Relaxed structures from a DFT study of these cases:
- a Ga vacancy near the interface of amorphous Al2O3 on amorphous InGa3Zn2O8
- a Ga vacancy with added 2 H near the interface of amorphous Al2O3 on amorphous InGa3Zn2O8

They can include metastable forms and reference structures, such as a clean host or a free molecule. Learned potentials proposed many of the starting structures, and made any amorphous part.

A periodic cell (Al52Ga29H2In10O158Zn20, charge +4, net moment 1 μB), relaxed in HSE06:
271
Lattice="11 0 0 0 11 0 0 0 25.3497" pbc="T T T"
Ga 8.447 3.854 0.169
O 7.915 9.347 0.187
O 0.263 9.895 0.224
In 2.575 3.936 0.399
Zn 3.598 0.718 0.64
Zn 7.597 0.308 0.708
Ga 5.606 5.108 0.93
O 6.027 7.084 0.865
Ga 9.614 9.036 0.895
Ga 3.237 7.298 1.021
O 8.986 5.403 1.125
O 3.767 5.511 1.068
In 10.959 6.148 1.149
O 5.82 3.127 1.197
O 1.432 7.725 1.173
O 9.081 2.744 1.51
Zn 0.038 2.874 1.591
O 3.299 10.1 1.639
O 0.405 0.965 1.676
O 3.006 2.34 1.652
Zn 1.436 9.857 1.824
O 9.006 10.497 2.114
O 6.346 0.369 2.187
O 0.823 4.495 2.288
O 9.899 7.751 2.324
Ga 6.051 2.092 2.667
O 4.005 7.807 2.667
O 6.027 5.395 2.795
Zn 8.39 6.348 2.777
Ga 5.741 7.242 2.766
Ga 10.313 0.377 3.051
Zn 8.8 3.48 3.216
O 7.31 7.911 3.32
Ga 3.863 9.905 3.345
Ga 2.867 2.083 3.438
In 7.327 9.953 3.413
O 0.397 9.857 3.538
O 4.683 2.575 3.934
O 1.102 6.76 3.905
Ga 10.834 8.077 3.911
O 2.903 0.398 4.029
O 7.283 2.44 4.016
Ga 1.287 4.864 4.045
Zn 4.867 4.631 4.056
O 9.96 1.773 4.217
O 8.855 5.084 4.207
O 5.436 9.909 4.304
Zn 2.994 7.119 4.376
O 1.716 2.938 4.545
O 3.127 5.136 4.726
O 2.997 8.993 4.894
Zn 1.643 10.392 5.019
O 8.585 10.593 4.966
Ga 8.268 1.405 5.236
O 4.971 7.249 5.243
Ga 5.472 2.4 5.655
Zn 10.83 2.803 5.688
O 10.229 8.077 5.656
O 5.944 4.239 5.828
O 0.508 4.675 5.777
Ga 4.72 8.987 5.752
In 7.976 4.705 6.027
O 6.606 1.077 6.239
O 8.843 2.727 6.479
In 2.46 3.893 6.475
Zn 10.704 6.265 6.537
Zn 4.931 5.983 6.568
In 8.935 9.426 6.661
O 0.708 10.346 6.65
O 3.999 2.392 6.81
O 6.965 9.065 7.203
O 4.479 10.076 7.2
O 0.99 2.492 7.397
O 9.05 5.757 7.374
O 1.327 7.02 7.384
Ga 0.726 8.705 7.486
Ga 6.21 10.721 7.616
Zn 1.554 0.664 7.671
O 3.665 5.054 7.798
O 8.71 0.112 8.124
O 6.12 6.081 8.083
O 10.046 8.723 8.339
In 8.022 2.117 8.419
Ga 4.332 1.834 8.532
Zn 2.699 6.595 8.699
O 6.046 1.229 8.753
Ga 5.385 4.555 8.767
O 3.099 0.534 8.895
O 7.083 3.875 8.897
O 4.13 7.851 8.932
In 6.241 7.939 8.927
O 1.765 9.315 8.98
Ga 0.302 2.786 9.115
Zn 8.717 5.064 9.127
Ga 3.826 9.653 9.067
O 9.588 3.23 9.485
O 0.184 0.91 9.607
H 1.672 8.538 9.579
O 5.682 9.888 9.611
O 4.378 3.26 9.722
O 1.506 4.008 9.772
Ga 9.561 10.953 9.782
Ga 9.524 7.912 9.872
O 7.779 7.458 10.186
Zn 1.769 0.092 10.362
O 9.969 6.192 10.41
O 8.242 1.052 10.582
O 1.775 7.105 10.566
Zn 6.365 0.371 10.655
Ga 2.912 3.382 10.854
O 9.914 9.489 10.932
O 5.26 6.077 11.018
O 3.022 9.799 11.153
In 0.742 5.392 11.256
O 2.342 1.714 11.433
In 9.154 2.625 11.675
Zn 8.405 6.332 11.804
Ga 2.22 8.311 11.887
O 5.293 1.068 12.101
O 10.976 3.533 12.094
O 8.183 4.477 12.145
O 3.014 4.654 12.125
O 5.826 6.207 12.056
Zn 3.632 0.226 12.426
H 3.454 6.548 12.683
O 10.257 1.026 12.821
Ga 1.015 1.578 12.771
Ga 9.979 9.253 12.805
O 3.482 7.471 12.996
O 8.576 7.934 12.974
O 0.69 8.425 13.046
O 0.422 5.745 13.315
O 1.959 0.05 13.406
Ga 6.158 1.891 13.452
O 8.004 2.149 13.624
Zn 4.074 4.242 13.627
O 5.945 3.719 13.672
Al 7.817 4.086 13.829
Al 0.133 4.097 13.876
O 6.704 10.256 13.913
O 1.331 2.784 14.043
Ga 7.261 8.573 14.089
Al 0.667 7.131 14.315
O 9.665 10.055 14.441
Ga 9.432 1.004 14.604
O 9.503 4.017 14.605
O 7.529 5.657 14.734
Al 3.769 7.534 14.863
O 4.226 5.75 14.986
O 5.819 7.654 14.991
O 3.403 9.341 15.038
Al 2.042 10.52 15.06
O 5.526 1.458 15.175
O 2.099 6.827 15.234
O 10.325 7.365 15.422
Al 6.506 0.008 15.467
O 3.281 3.5 15.504
Al 5.909 5.804 15.555
Al 8.781 6.51 15.731
Al 1.517 2.54 15.802
O 0.795 4.341 15.794
Al 2.507 5.151 15.825
O 10.577 1.94 15.924
O 8.165 8.293 15.887
O 8.136 0.451 15.992
O 2.353 0.975 16
Al 9.991 9.091 15.966
O 0.726 9.714 15.968
Al 4.795 2.806 16.151
Al 9.905 3.633 16.373
O 5.886 4.187 16.46
O 5.768 9.837 16.535
Al 4.096 9.426 16.675
Al 6.536 8.214 16.762
O 9.096 5.253 16.941
O 4.119 7.69 16.922
O 8.216 2.957 17.009
O 6.783 6.414 17.124
Al 7.4 4.484 17.352
Al 8.091 1.31 17.533
O 4.395 2.013 17.633
O 2.523 5.369 17.575
O 2.966 10.218 17.633
O 1.652 2.605 17.733
Al 1.228 9.669 17.684
Al 2.789 1.067 17.868
O 10.201 9.176 17.978
Al 2.929 7.026 18.074
O 1.42 7.959 18.093
O 10.51 3.601 18.196
O 6.639 0.673 18.314
O 6.976 8.55 18.44
O 0.992 0.227 18.528
O 9.485 0.917 18.528
Al 0.059 1.855 18.491
Al 1.308 4.347 18.451
Al 7.359 6.847 18.932
Al 10.819 7.509 18.887
Al 9.536 5.043 19.042
O 7.605 4.845 19.071
O 9.123 6.879 19.065
Al 5.222 1.621 19.167
O 0.283 5.76 19.157
Al 6.496 10.094 19.349
Al 9.569 10.315 19.301
O 3.493 0.994 19.624
O 4.853 9.382 19.625
O 3.606 6.833 19.658
O 6.023 2.958 20.126
O 2.143 4.173 20.057
O 6.068 6.468 20.082
O 0.641 1.918 20.193
O 8.08 10.119 20.195
Al 1.166 0.17 20.413
Al 6.191 4.738 20.537
O 5.776 0.493 20.583
Al 5.016 7.862 20.607
O 0.288 8.045 20.556
O 2.33 9.808 20.597
Al 3.985 10.573 20.643
O 9.76 4.455 20.711
Al 3.048 5.572 20.736
O 10.622 10.289 20.689
Al 1.564 2.948 21.22
O 4.441 4.705 21.446
Al 0.125 5.517 21.401
Al 6.6 1.826 21.465
O 1.697 6.41 21.54
Al 1.899 8.284 21.537
O 6.346 8.599 21.589
O 3.709 8.033 21.903
Al 7.722 9.552 21.854
O 8.291 2.236 21.958
O 7.233 4.837 22.025
Al 8.809 4 22.112
O 1.134 0.448 22.209
O 2.894 2.39 22.251
O 0.703 3.999 22.324
Al 10.758 10.204 22.545
O 4.058 10.862 22.481
O 10.018 6.143 22.569
O 9.24 9.081 22.639
Al 4.255 3.43 22.685
O 7.177 0.02 22.849
O 5.728 2.478 22.841
Al 2.623 0.77 23.02
O 0.968 8.893 23.018
Al 8.487 1.219 23.429
Al 9.418 7.479 23.428
Al 6.716 5.73 23.471
Al 4.315 7.857 23.53
O 5.162 6.378 23.648
Al 5.483 10.719 23.559
O 10.051 0.459 23.796
O 9.379 3.832 23.839
O 7.756 7.085 23.934
Al 0.151 3.969 23.979
O 5.483 9.068 24.198
O 4.157 3.5 24.438
O 2.945 7.976 24.638
O 2.163 0.526 24.659
O 7.628 1.875 24.824
Al 5.807 2.555 24.755
O 6.77 4.504 24.811
Al 1.118 8.409 24.755
O 5.195 0.84 24.88
O 1.026 5.144 24.945
O 10.367 7.684 24.924
O 0.569 2.586 24.988
Al 6.768 8.127 25.005
Al 0.448 0.753 25.144
